Relaxed structures: Fm-3m CaF2(110) on R-3m Bi2Te2S(0001)

4 cells of CaF2(110) on 5 of Bi2Te2S(0001), with [1-10] along [10-10]; the film is strained by −1.9% and −3.9% in the plane and +2.8% along its normal. The learned potential PET-MAD placed the film on the substrate, for up to three pairs of terminations. DFT then relaxed up to 6 Å on each side of the interface, with the rest of the substrate held and the rest of the film rigid, and the same atoms of each slab alone.

The interface (30 Bi, 40 Ca, 80 F, 15 S and 30 Te atoms), relaxed in r2SCAN+rVV10:
195
Lattice="0 7.3771 0 -10.648 -3.6886 0 0 0 61.44" pbc="T T F"
Te -10.642 -3.686 6.612
Te -8.512 0.003 6.612
Te -4.253 0.003 6.612
Te -6.383 3.692 6.612
Te -2.124 3.692 6.612
Bi -8.513 -2.454 8.384
Bi -10.643 1.235 8.384
Bi -6.384 1.235 8.384
Bi -2.124 1.235 8.384
Bi -4.254 4.924 8.384
S -10.643 -1.227 10.126
S -6.384 -1.227 10.126
S -8.514 2.462 10.126
S -4.254 2.462 10.126
S -2.125 6.15 10.126
Bi -8.518 0 11.85
Bi -4.259 0 11.85
Bi 0 0 11.85
Bi -6.389 3.689 11.85
Bi -2.13 3.689 11.85
Te -8.518 -2.459 13.627
Te -6.389 1.229 13.627
Te -2.13 1.23 13.627
Te -4.259 4.918 13.627
Te 0 4.918 13.627
Te -6.389 -1.23 16.807
Te -8.518 2.459 16.807
Te -4.259 2.459 16.807
Te 0 2.459 16.807
Te -2.13 6.148 16.807
Bi -8.518 0 18.584
Bi -4.259 0 18.584
Bi 0 0 18.584
Bi -6.389 3.689 18.584
Bi -2.13 3.689 18.584
S -8.518 -2.459 20.314
S -6.389 1.229 20.314
S -2.13 1.23 20.314
S -4.259 4.918 20.314
S 0 4.918 20.314
Bi -6.389 -1.23 22.044
Bi -8.518 2.459 22.044
Bi -4.259 2.459 22.044
Bi 0 2.459 22.044
Bi -2.13 6.148 22.044
Te -8.518 0 23.821
Te -4.259 0 23.821
Te 0 0 23.821
Te -6.389 3.689 23.821
Te -2.13 3.689 23.821
Te -8.518 -2.459 27.001
Te -6.389 1.229 27.001
Te -2.13 1.23 27.001
Te -4.259 4.918 27.001
Te 0 4.918 27.001
Bi -6.389 -1.23 28.778
Bi -8.518 2.459 28.778
Bi -4.259 2.459 28.778
Bi 0 2.459 28.778
Bi -2.13 6.148 28.778
S -8.525 -0.005 30.503
S -4.27 -0.005 30.507
S -6.38 3.683 30.508
S -2.124 3.683 30.503
S -0.001 7.374 30.517
Bi -8.518 -2.524 32.23
Bi -6.401 1.214 32.24
Bi -2.14 1.166 32.23
Bi -4.255 4.9 32.239
Bi -0.004 4.931 32.255
Te -0.002 2.433 33.933
Te -6.404 -1.251 33.976
Te -4.247 2.438 33.98
Te -8.508 2.441 34.053
Te -2.144 6.129 34.05
F -9.372 -3.151 37.031
F -9.371 0.536 37.028
F -6.666 0.549 37.035
F -4.046 0.525 37.026
F -1.34 0.539 37.032
F -6.667 4.214 37.027
F -4.047 4.237 37.035
F -1.342 4.224 37.027
Ca -5.359 -1.308 37.203
Ca -5.354 2.381 37.201
Ca -0.032 2.381 37.22
Ca -0.032 6.069 37.182
Ca -8.018 0.539 38.943
Ca -2.694 0.534 38.942
Ca -8.019 4.223 38.942
Ca -2.694 4.227 38.942
F -6.667 -1.309 39.038
F -4.048 -1.307 39.046
F -9.375 2.38 39.032
F -6.665 2.382 39.045
F -4.046 2.38 39.038
F -1.338 6.069 39.031
F -9.367 -1.307 39.051
F -1.345 2.381 39.051
F -9.32 -3.155 40.976
Ca -5.357 -1.308 41.002
F -9.32 0.538 40.977
F -6.717 0.535 40.976
F -3.996 0.537 40.977
F -1.394 0.534 40.976
Ca -5.356 2.38 41.002
Ca -0.033 2.38 41.005
F -6.718 4.226 40.977
F -3.996 4.223 40.976
F -1.394 4.227 40.977
Ca -0.033 6.069 40.998
F -9.379 -1.309 42.946
F -6.659 -1.308 42.946
F -4.055 -1.309 42.946
Ca -8.019 0.536 42.946
Ca -2.695 0.536 42.946
F -9.379 2.38 42.946
F -6.659 2.38 42.946
F -4.055 2.38 42.946
F -1.335 2.38 42.946
Ca -8.019 4.225 42.946
Ca -2.695 4.225 42.946
F -1.335 6.069 42.946
F -9.321 -3.153 44.919
Ca -5.357 -1.308 44.92
F -9.321 0.536 44.919
F -6.717 0.536 44.919
F -3.997 0.536 44.919
F -1.393 0.535 44.919
Ca -5.357 2.38 44.92
Ca -0.033 2.38 44.92
F -6.717 4.224 44.919
F -3.997 4.224 44.919
F -1.393 4.224 44.919
Ca -0.033 6.069 44.92
F -9.379 -1.309 46.892
F -6.659 -1.308 46.892
F -4.055 -1.309 46.892
Ca -8.019 0.536 46.893
Ca -2.695 0.536 46.893
F -9.379 2.38 46.892
F -6.659 2.38 46.892
F -4.055 2.38 46.892
F -1.335 2.38 46.892
Ca -8.019 4.225 46.893
Ca -2.695 4.225 46.893
F -1.335 6.069 46.892
F -9.321 -3.153 48.865
Ca -5.357 -1.308 48.866
F -9.321 0.536 48.865
F -6.717 0.536 48.866
F -3.997 0.536 48.865
F -1.393 0.535 48.866
Ca -5.357 2.38 48.866
Ca -0.033 2.38 48.866
F -6.717 4.224 48.866
F -3.997 4.224 48.865
F -1.393 4.224 48.866
Ca -0.033 6.069 48.866
F -9.381 -1.31 50.848
F -6.654 -1.31 50.847
F -4.057 -1.31 50.848
Ca -8.018 0.535 50.818
Ca -2.694 0.535 50.818
F -9.381 2.379 50.848
F -6.654 2.379 50.847
F -4.057 2.379 50.848
F -1.33 2.379 50.847
Ca -8.018 4.224 50.818
Ca -2.694 4.224 50.818
F -1.33 6.067 50.847
F -9.326 -3.155 52.79
F -9.326 0.533 52.79
F -6.713 0.534 52.788
F -4.002 0.533 52.79
F -1.39 0.534 52.788
F -6.713 4.223 52.788
F -4.002 4.222 52.79
F -1.39 4.223 52.788
Ca -5.357 -1.31 52.889
Ca -5.357 2.378 52.889
Ca -0.034 2.378 52.889
Ca -0.034 6.067 52.889
Ca -8.019 0.533 54.623
Ca -2.695 0.533 54.623
Ca -8.019 4.222 54.623
Ca -2.695 4.222 54.623
F -9.32 -1.312 54.815
F -6.716 -1.311 54.81
F -3.996 -1.312 54.815
F -9.32 2.377 54.815
F -6.716 2.378 54.81
F -3.996 2.377 54.815
F -1.392 2.378 54.81
F -1.392 6.066 54.81

The strained slab of Fm-3m CaF2(110) alone (40 Ca and 80 F atoms), relaxed in r2SCAN+rVV10:
120
Lattice="0 7.3771 0 -10.648 -3.6886 0 0 0 32" pbc="T T F"
F -9.376 -3.156 7.116
F -9.376 0.533 7.116
F -6.661 0.533 7.116
F -4.052 0.533 7.116
F -1.337 0.533 7.115
F -6.661 4.222 7.115
F -4.052 4.222 7.116
F -1.337 4.222 7.115
Ca -5.357 -1.311 7.288
Ca -5.357 2.377 7.288
Ca -0.033 2.377 7.288
Ca -0.033 6.066 7.288
Ca -8.019 0.533 9.032
Ca -2.695 0.533 9.031
Ca -8.019 4.222 9.031
Ca -2.695 4.222 9.031
F -9.373 -1.311 9.127
F -6.665 -1.311 9.126
F -4.049 -1.311 9.127
F -9.373 2.378 9.127
F -6.665 2.378 9.126
F -4.049 2.378 9.127
F -1.341 2.378 9.126
F -1.341 6.066 9.126
F -9.32 -3.155 11.065
Ca -5.357 -1.31 11.096
F -9.32 0.534 11.065
F -6.718 0.534 11.065
F -3.996 0.534 11.065
F -1.394 0.534 11.065
Ca -5.357 2.379 11.096
Ca -0.033 2.378 11.095
F -6.718 4.223 11.065
F -3.996 4.223 11.065
F -1.394 4.223 11.065
Ca -0.033 6.067 11.096
F -9.38 -1.31 13.04
F -6.659 -1.309 13.04
F -4.056 -1.31 13.04
Ca -8.019 0.535 13.041
Ca -2.695 0.535 13.041
F -9.38 2.379 13.04
F -6.659 2.379 13.04
F -4.056 2.379 13.04
F -1.335 2.379 13.04
Ca -8.019 4.224 13.041
Ca -2.695 4.224 13.041
F -1.335 6.068 13.04
F -9.321 -3.154 15.013
Ca -5.357 -1.309 15.014
F -9.321 0.535 15.013
F -6.718 0.535 15.014
F -3.997 0.535 15.013
F -1.394 0.534 15.014
Ca -5.357 2.379 15.014
Ca -0.033 2.379 15.014
F -6.718 4.223 15.014
F -3.997 4.223 15.013
F -1.394 4.223 15.014
Ca -0.033 6.068 15.014
F -9.38 -1.31 16.987
F -6.659 -1.309 16.986
F -4.056 -1.31 16.987
Ca -8.019 0.535 16.987
Ca -2.695 0.535 16.987
F -9.38 2.379 16.987
F -6.659 2.379 16.986
F -4.056 2.379 16.987
F -1.335 2.379 16.986
Ca -8.019 4.224 16.987
Ca -2.695 4.224 16.987
F -1.335 6.068 16.986
F -9.321 -3.154 18.96
Ca -5.357 -1.309 18.96
F -9.321 0.535 18.96
F -6.718 0.535 18.96
F -3.997 0.535 18.96
F -1.394 0.534 18.96
Ca -5.357 2.379 18.96
Ca -0.033 2.379 18.96
F -6.718 4.223 18.96
F -3.997 4.223 18.96
F -1.394 4.223 18.96
Ca -0.033 6.068 18.96
F -9.382 -1.311 20.942
F -6.655 -1.311 20.941
F -4.058 -1.311 20.942
Ca -8.018 0.534 20.912
Ca -2.694 0.534 20.912
F -9.382 2.378 20.942
F -6.655 2.378 20.941
F -4.058 2.378 20.942
F -1.331 2.378 20.941
Ca -8.018 4.223 20.912
Ca -2.694 4.223 20.912
F -1.331 6.066 20.941
F -9.327 -3.156 22.884
F -9.327 0.532 22.884
F -6.714 0.533 22.883
F -4.003 0.532 22.884
F -1.39 0.533 22.883
F -6.714 4.221 22.883
F -4.003 4.221 22.884
F -1.39 4.221 22.883
Ca -5.358 -1.311 22.983
Ca -5.358 2.377 22.983
Ca -0.034 2.377 22.983
Ca -0.034 6.066 22.983
Ca -8.019 0.532 24.718
Ca -2.695 0.532 24.718
Ca -8.019 4.221 24.718
Ca -2.695 4.221 24.718
F -9.32 -1.313 24.91
F -6.716 -1.312 24.905
F -3.996 -1.313 24.91
F -9.32 2.376 24.91
F -6.716 2.377 24.905
F -3.996 2.376 24.91
F -1.392 2.377 24.905
F -1.392 6.065 24.905
